Relaxed crystal structures

Sm2Pd3Si5 (Ibam), relaxed in r2SCAN:
{"group": "Ibam", "cell": {"a": 9.939, "b": 11.667, "c": 5.942}, "sites": [["Sm", "8j", 0.2339, 0.372, 0], ["Pd", "4a", 0, 0, 0.25], ["Pd", "8j", 0.1098, 0.6377, 0], ["Si", "4b", 0.5, 0, 0.25], ["Si", "8g", 0, 0.2256, 0.25], ["Si", "8j", 0.1503, 0.1143, 0]]}

Er2Ru3Si5 (Ibam), relaxed in r2SCAN:
{"group": "Ibam", "cell": {"a": 9.54, "b": 12.08, "c": 5.543}, "sites": [["Er", "8j", 0.2319, 0.364, 0], ["Ru", "4a", 0, 0, 0.25], ["Ru", "8j", 0.0928, 0.6463, 0], ["Si", "4b", 0.5, 0, 0.25], ["Si", "8g", 0, 0.2076, 0.25], ["Si", "8j", 0.169, 0.0957, 0]]}

Tb2Ni3Si5 (Ibam), relaxed in r2SCAN:
{"group": "Ibam", "cell": {"a": 9.538, "b": 11.087, "c": 5.636}, "sites": [["Tb", "8j", 0.237, 0.3693, 0], ["Ni", "4a", 0, 0, 0.25], ["Ni", "8j", 0.1129, 0.6335, 0], ["Si", "4b", 0.5, 0, 0.25], ["Si", "8g", 0, 0.2356, 0.25], ["Si", "8j", 0.1503, 0.1079, 0]]}

Pr2Pt3Si5 (Ibam), relaxed in r2SCAN:
{"group": "Ibam", "cell": {"a": 9.995, "b": 11.649, "c": 6.106}, "sites": [["Pr", "8j", 0.2333, 0.3712, 0], ["Pt", "4a", 0, 0, 0.25], ["Pt", "8j", 0.1103, 0.6355, 0], ["Si", "4b", 0.5, 0, 0.25], ["Si", "8g", 0, 0.2301, 0.25], ["Si", "8j", 0.1474, 0.1135, 0]]}

Pr2Ni3Si5 (Ibam), relaxed in r2SCAN:
{"group": "Ibam", "cell": {"a": 9.677, "b": 11.39, "c": 5.765}, "sites": [["Pr", "8j", 0.2401, 0.3706, 0], ["Ni", "4a", 0, 0, 0.25], ["Ni", "8j", 0.1116, 0.6317, 0], ["Si", "4b", 0.5, 0, 0.25], ["Si", "8g", 0, 0.2401, 0.25], ["Si", "8j", 0.144, 0.1099, 0]]}

Pr2Ir3Si5 (Ibam), relaxed in r2SCAN:
{"group": "Ibam", "cell": {"a": 10.009, "b": 11.666, "c": 5.926}, "sites": [["Pr", "8j", 0.2315, 0.3701, 0], ["Ir", "4a", 0, 0, 0.25], ["Ir", "8j", 0.1126, 0.6388, 0], ["Si", "4b", 0.5, 0, 0.25], ["Si", "8g", 0, 0.2286, 0.25], ["Si", "8j", 0.1518, 0.107, 0]]}
